Relaxed crystal structures

NiGa3O3 (P-3m1), relaxed in r2SCAN:
{"group": "P-3m1", "cell": {"a": 2.948, "c": 24.121}, "sites": [["Ni", "2d", "1/3", "2/3", 0.0375], ["Ga", "2c", 0, 0, 0.1077], ["Ga", "2d", "1/3", "2/3", 0.6027], ["Ga", "2d", "1/3", "2/3", 0.7206], ["O", "2c", 0, 0, 0.248], ["O", "2c", 0, 0, 0.4279], ["O", "2d", "1/3", "2/3", 0.3379]]}

NiGa3O3 (P321), relaxed in r2SCAN:
{"group": "P321", "cell": {"a": 4.966, "c": 10.892}, "sites": [["Ni", "3e", 0.4956, 0, 0], ["Ga", "1a", 0, 0, 0], ["Ga", "2c", 0, 0, 0.6313], ["Ga", "2d", "1/3", "2/3", 0.5729], ["Ga", "2d", "1/3", "2/3", 0.8256], ["Ga", "2d", "1/3", "2/3", 0.1966], ["O", "3f", 0.3025, 0, 0.5], ["O", "6g", 0.0238, 0.6632, 0.7068]]}

NiGa3O3 (P321), relaxed in r2SCAN:
{"group": "P321", "cell": {"a": 4.965, "c": 32.301}, "sites": [["Ni", "3e", 0.5001, 0, 0], ["Ni", "6g", 0.5053, 0.0054, 0.8768], ["Ga", "1a", 0, 0, 0], ["Ga", "2c", 0, 0, 0.8776], ["Ga", "2d", "1/3", "2/3", 0.9384], ["Ga", "2d", "1/3", "2/3", 0.0609], ["Ga", "2c", 0, 0, 0.5439], ["Ga", "2c", 0, 0, 0.6647], ["Ga", "2c", 0, 0, 0.7528], ["Ga", "2d", "1/3", "2/3", 0.4047], ["Ga", "2d", "1/3", "2/3", 0.3168], ["Ga", "2d", "1/3", "2/3", 0.1894], ["Ga", "2d", "1/3", "2/3", 0.5257], ["Ga", "2d", "1/3", "2/3", 0.6134], ["Ga", "2d", "1/3", "2/3", 0.7336], ["Ga", "2d", "1/3", "2/3", 0.8188], ["O", "3f", 0.3038, 0, 0.5], ["O", "6g", 0.0295, 0.6667, 0.5696], ["O", "6g", 0.9705, 0.3336, 0.6391], ["O", "6g", 0.6966, -0.0003, 0.7086], ["O", "6g", 0.6396, 0.6637, 0.7785]]}

NiGa3O3 (Pm), relaxed in r2SCAN:
{"group": "Pm", "cell": {"a": 5.734, "b": 3.016, "c": 44.766, "beta": 90.16}, "sites": [["O", "1b", 0.259, 0.5, 0.9989], ["O", "1b", 0.7523, 0.5, 0.0039], ["Ga", "1a", 0.7569, 0, 0.0282], ["Ga", "1b", 0.2444, 0.5, 0.0421], ["O", "1a", 0.0362, 0, 0.0463], ["O", "1a", 0.4795, 0, 0.048], ["O", "1b", 0.278, 0.5, 0.0889], ["O", "1b", 0.7281, 0.5, 0.0909], ["Ga", "1a", 0.5138, 0, 0.0933], ["Ga", "1b", 0.0055, 0.5, 0.1113], ["O", "1a", 0.0124, 0, 0.1348], ["O", "1a", 0.4979, 0, 0.1364], ["Ga", "1b", 0.5051, 0.5, 0.1597], ["Ga", "1a", 0.9918, 0, 0.1783], ["O", "1b", 0.7822, 0.5, 0.1798], ["O", "1b", 0.2339, 0.5, 0.1823], ["O", "1a", 0.0308, 0, 0.2233], ["O", "1a", 0.4835, 0, 0.2258], ["Ga", "1b", 0.2732, 0.5, 0.2273], ["Ga", "1a", 0.7602, 0, 0.2463], ["O", "1b", 0.7679, 0.5, 0.2696], ["O", "1b", 0.2516, 0.5, 0.2706], ["Ga", "1a", 0.2592, 0, 0.294], ["Ga", "1b", 0.7459, 0.5, 0.313], ["O", "1a", 0.536, 0, 0.3143], ["O", "1a", 0.9888, 0, 0.3169], ["O", "1b", 0.7854, 0.5, 0.3579], ["O", "1b", 0.2386, 0.5, 0.3605], ["Ga", "1a", 0.0286, 0, 0.3618], ["Ga", "1b", 0.5152, 0.5, 0.3809], ["O", "1a", 0.5229, 0, 0.4042], ["O", "1a", 1.0063, 0, 0.4052], ["Ga", "1b", 1.014, 0.5, 0.4285], ["Ga", "1a", 0.5003, 0, 0.4477], ["O", "1b", 0.2907, 0.5, 0.4488], ["O", "1b", 0.7439, 0.5, 0.4515], ["O", "1a", 0.5403, 0, 0.4925], ["O", "1a", 0.9946, 0, 0.4952], ["Ga", "1b", 0.7843, 0.5, 0.4963], ["Ga", "1a", 0.2708, 0, 0.5158], ["O", "1b", 0.2786, 0.5, 0.5392], ["O", "1b", 0.761, 0.5, 0.5396], ["Ga", "1a", 0.769, 0, 0.5628], ["Ga", "1b", 0.2518, 0.5, 0.5828], ["O", "1a", 0.0444, 0, 0.5833], ["O", "1a", 0.502, 0, 0.5863], ["O", "1b", 0.2969, 0.5, 0.6273], ["O", "1b", 0.7487, 0.5, 0.633], ["Ga", "1a", 0.5377, 0, 0.6304], ["Ga", "1b", 0.0332, 0.5, 0.6556], ["Ni", "1a", 0.2335, 0, 0.6905], ["Ni", "1a", 0.7787, 0, 0.6908], ["Ga", "1b", 0.0065, 0.5, 0.7211], ["Ga", "1b", 0.5063, 0.5, 0.7152], ["Ni", "1a", 0.2634, 0, 0.7507], ["Ni", "1a", 0.7504, 0, 0.7505], ["Ga", "1b", 0.0074, 0.5, 0.7815], ["Ga", "1b", 0.5084, 0.5, 0.7811], ["Ni", "1a", 0.2587, 0, 0.8123], ["Ni", "1a", 0.7587, 0, 0.8121], ["Ga", "1b", 0.0073, 0.5, 0.8434], ["Ga", "1b", 0.5117, 0.5, 0.8434], ["Ni", "1a", 0.2601, 0, 0.8742], ["Ni", "1a", 0.7606, 0, 0.8757], ["Ga", "1b", 0.0083, 0.5, 0.9057], ["Ga", "1b", 0.5138, 0.5, 0.9057], ["Ni", "1a", 0.2621, 0, 0.9349], ["Ni", "1a", 0.7617, 0, 0.9393], ["Ga", "1b", 0.0153, 0.5, 0.9693], ["Ga", "1b", 0.5033, 0.5, 0.9693]]}

NiGa3O3 (P63/m), relaxed in r2SCAN:
{"group": "P6_3/m", "cell": {"a": 6.838, "c": 4.41}, "sites": [["Ni", "2b", 0, 0, 0], ["Ga", "6h", 0.2836, 0.3562, 0.25], ["O", "6h", 0.5627, 0.6188, 0.25]]}

CuGa3O3 (P63/m), no spin, relaxed in r2SCAN:
{"group": "P6_3/m", "cell": {"a": 6.938, "c": 4.421}, "sites": [["Cu", "2b", 0, 0, 0], ["Ga", "6h", 0.2847, 0.3622, 0.25], ["O", "6h", 0.5596, 0.6199, 0.25]]}

NiGa3O3 (P1), relaxed in r2SCAN:
{"group": "P1", "cell": {"a": 4.966, "b": 4.965, "c": 39.042, "alpha": 89.64, "beta": 90.34, "gamma": 119.67}, "sites": [["O", "1a", 0.304, 0, 0], ["O", "1a", 0.0002, 0.3038, 0.0001], ["O", "1a", 0.6968, 0.6965, 0], ["O", "1a", 0.0313, 0.6653, 0.0575], ["O", "1a", 0.3351, 0.3615, 0.0575], ["O", "1a", 0.6386, 0.9688, 0.0575], ["O", "1a", 0.9732, 0.33, 0.115], ["O", "1a", 0.6694, 0.6339, 0.115], ["O", "1a", 0.3659, 0.0265, 0.115], ["O", "1a", 0.7007, -0.0044, 0.1725], ["O", "1a", 0.004, 0.6915, 0.1725], ["O", "1a", 0.3078, 0.2986, 0.1725], ["O", "1a", 0.6417, 0.6597, 0.2299], ["O", "1a", 0.3389, 0.9633, 0.2299], ["O", "1a", 0.0356, 0.3574, 0.2299], ["O", "1a", 0.3644, 0.3226, 0.2876], ["O", "1a", 0.6769, 0.0193, 0.2875], ["O", "1a", 0.9798, 0.6349, 0.2877], ["O", "1a", 0.3621, 0.3353, 0.9426], ["O", "1a", 0.6659, 0.0315, 0.9425], ["O", "1a", 0.9694, 0.6387, 0.9426], ["O", "1a", 0.6348, 0.67, 0.885], ["O", "1a", 0.331, 0.9739, 0.8851], ["O", "1a", 0.0275, 0.3664, 0.8851], ["O", "1a", 0.6929, 0.0051, 0.8276], ["O", "1a", -0.0031, 0.7016, 0.8276], ["O", "1a", 0.3, 0.3089, 0.8276], ["O", "1a", 0.9648, 0.3405, 0.7701], ["O", "1a", 0.6618, 0.6431, 0.7702], ["O", "1a", 0.3587, 0.0362, 0.7702], ["O", "1a", 0.0204, 0.6778, 0.7122], ["O", "1a", 0.3232, 0.3652, 0.7128], ["O", "1a", 0.6351, 0.9808, 0.7125], ["Ga", "1a", 0.0011, -0.0003, 0.0363], ["Ga", "1a", 0.0034, -0.0044, 0.1362], ["Ga", "1a", 0.0043, -0.0059, 0.2089], ["Ga", "1a", 0.0084, -0.0087, 0.3142], ["Ga", "1a", 0.0002, 0.0012, 0.9637], ["Ga", "1a", -0.0033, 0.0041, 0.8638], ["Ga", "1a", -0.0042, 0.0056, 0.7911], ["Ga", "1a", -0.0079, 0.0086, 0.6859], ["Ga", "1a", 0.3342, 0.6656, 0.0212], ["Ga", "1a", 0.3351, 0.6641, 0.0938], ["Ga", "1a", 0.3386, 0.6612, 0.1935], ["Ga", "1a", 0.3396, 0.66, 0.2665], ["Ga", "1a", 0.3319, 0.6697, 0.9214], ["Ga", "1a", 0.331, 0.6712, 0.8488], ["Ga", "1a", 0.3275, 0.6736, 0.7496], ["Ga", "1a", 0.3266, 0.6742, 0.6791], ["Ga", "1a", 0.6659, 0.3341, 0.9788], ["Ga", "1a", 0.665, 0.3356, 0.9062], ["Ga", "1a", 0.6627, 0.3398, 0.8065], ["Ga", "1a", 0.6615, 0.3409, 0.7336], ["Ga", "1a", 0.6694, 0.3312, 0.0787], ["Ga", "1a", 0.6703, 0.3298, 0.1512], ["Ga", "1a", 0.6724, 0.3254, 0.2504], ["Ga", "1a", 0.6744, 0.3251, 0.3209], ["Ga", "1a", 0.343, 0.6558, 0.3698], ["Ni", "1a", 0.843, 0.6604, 0.3691], ["Ni", "1a", 0.3385, 0.1511, 0.369], ["Ni", "1a", 0.8471, 0.1565, 0.369], ["Ga", "1a", 0.0092, -0.0105, 0.4202], ["Ga", "1a", 0.6786, 0.32, 0.4203], ["Ga", "1a", 0.3502, 0.6484, 0.4701], ["Ni", "1a", 0.8457, 0.6562, 0.4698], ["Ni", "1a", 0.3424, 0.1529, 0.4699], ["Ni", "1a", 0.8465, 0.152, 0.4708], ["Ga", "1a", 0.6653, 0.3332, 0.5224], ["Ni", "1a", 0.163, 0.3385, 0.5285], ["Ni", "1a", 0.66, 0.8352, 0.5285], ["Ga", "1a", 0.1541, 0.8443, 0.5238], ["Ga", "1a", 0.9758, 0.0225, 0.5804], ["Ga", "1a", 0.3459, 0.6523, 0.5803], ["Ga", "1a", 0.6636, 0.3362, 0.63], ["Ni", "1a", 0.1592, 0.3312, 0.6319], ["Ni", "1a", 0.6678, 0.8353, 0.6318], ["Ni", "1a", 0.1641, 0.8403, 0.6289]]}

NiGa3O3 (Cm), relaxed in r2SCAN:
{"group": "Cm", "cell": {"a": 88.644, "b": 3.031, "c": 5.791, "beta": 91.86}, "sites": [["Ga", "2a", 0.0421, 0, 0.755], ["Ga", "2a", 0.0186, 0, 0.245], ["Ga", "2a", 0.552, 0, 0.2452], ["Ga", "2a", 0.508, 0, 0.7388], ["O", "2a", 0.0522, 0, 0.0365], ["O", "2a", 0.007, 0, 0.9691], ["O", "2a", 0.0535, 0, 0.4897], ["O", "2a", 0.0068, 0, 0.5077], ["O", "2a", 0.53, 0, 0.2558], ["O", "2a", 0.53, 0, 0.7463], ["Ga", "2a", 0.6099, 0, 0.5396], ["Ga", "2a", 0.5857, 0, 0.0294], ["Ga", "2a", 0.1193, 0, 0.0303], ["Ga", "2a", 0.0764, 0, 0.5412], ["O", "2a", 0.6198, 0, 0.822], ["O", "2a", 0.5755, 0, 0.7484], ["O", "2a", 0.6212, 0, 0.273], ["O", "2a", 0.5743, 0, 0.2959], ["O", "2a", 0.0973, 0, 0.043], ["O", "2a", 0.0981, 0, 0.5268], ["Ga", "2a", 0.1774, 0, 0.3226], ["Ga", "2a", 0.1531, 0, 0.8123], ["Ga", "2a", 0.6867, 0, 0.813], ["Ga", "2a", 0.6439, 0, 0.3225], ["O", "2a", 0.1874, 0, 0.6047], ["O", "2a", 0.143, 0, 0.5307], ["O", "2a", 0.1887, 0, 0.0558], ["O", "2a", 0.1418, 0, 0.0791], ["O", "2a", 0.6648, 0, 0.8255], ["O", "2a", 0.6657, 0, 0.3096], ["Ga", "2a", 0.7448, 0, 0.1055], ["Ga", "2a", 0.7206, 0, 0.5951], ["Ga", "2a", 0.2542, 0, 0.5951], ["Ga", "2a", 0.2113, 0, 0.1049], ["O", "2a", 0.7549, 0, 0.3872], ["O", "2a", 0.7106, 0, 0.3132], ["O", "2a", 0.7561, 0, 0.8385], ["O", "2a", 0.7093, 0, 0.8619], ["O", "2a", 0.2323, 0, 0.6081], ["O", "2a", 0.2331, 0, 0.0923], ["Ga", "2a", 0.3123, 0, 0.8889], ["Ga", "2a", 0.2882, 0, 0.3783], ["Ga", "2a", 0.822, 0, 0.3949], ["Ga", "2a", 0.7786, 0, 0.8886], ["O", "2a", 0.3231, 0, 0.1708], ["O", "2a", 0.2781, 0, 0.0968], ["O", "2a", 0.3234, 0, 0.6198], ["O", "2a", 0.2769, 0, 0.6452], ["O", "2a", 0.8001, 0, 0.3879], ["O", "2a", 0.8007, 0, 0.8793], ["Ni", "2a", 0.3461, 0, 0.1626], ["Ni", "2a", 0.3462, 0, 0.6543], ["Ni", "2a", 0.3751, 0, 0.1717], ["Ni", "2a", 0.3752, 0, 0.6737], ["Ni", "2a", 0.4059, 0, 0.1878], ["Ni", "2a", 0.4056, 0, 0.6881], ["Ni", "2a", 0.4378, 0, 0.2038], ["Ni", "2a", 0.4367, 0, 0.7032], ["Ni", "2a", 0.4686, 0, 0.2192], ["Ni", "2a", 0.4717, 0, 0.7208], ["Ga", "2a", 0.8595, 0, 0.4145], ["Ga", "2a", 0.8589, 0, 0.9151], ["Ga", "2a", 0.8905, 0, 0.4299], ["Ga", "2a", 0.8904, 0, 0.9308], ["Ga", "2a", 0.9216, 0, 0.4437], ["Ga", "2a", 0.9216, 0, 0.9478], ["Ga", "2a", 0.9526, 0, 0.47], ["Ga", "2a", 0.9526, 0, 0.9524], ["Ga", "2a", 0.9831, 0, 0.4622], ["Ga", "2a", 0.9831, 0, 0.9904]]}

NiGa3O3 (C2/m), relaxed in r2SCAN:
{"group": "C2/m", "cell": {"a": 52.86, "b": 3.063, "c": 5.831, "beta": 92.91}, "sites": [["Ni", "4i", 0.2047, 0, 0.1056], ["Ni", "4i", 0.2139, 0, 0.5808], ["Ni", "4i", 0.2631, 0, 0.1144], ["Ga", "4i", 0.02, 0, 0.2601], ["Ga", "4i", 0.0759, 0, 0.5158], ["Ga", "4i", 0.1508, 0, 0.0634], ["Ga", "4i", 0.2616, 0, 0.6817], ["Ga", "4i", 0.3087, 0, 0.1823], ["Ga", "4i", 0.3122, 0, 0.6385], ["Ga", "4i", 0.3691, 0, 0.4373], ["Ga", "4i", 0.4068, 0, 0.9589], ["Ga", "4i", 0.4641, 0, 0.214], ["O", "4i", 0.0367, 0, 0.9909], ["O", "4i", 0.0389, 0, 0.541], ["O", "4i", 0.1123, 0, 0.5587], ["O", "4i", 0.1132, 0, 0.0473], ["O", "4i", 0.3491, 0, 0.1652], ["O", "4i", 0.3501, 0, 0.6973], ["O", "4i", 0.4241, 0, 0.6913], ["O", "4i", 0.4263, 0, 0.2376], ["O", "4i", 0.4993, 0, 0.741]]}
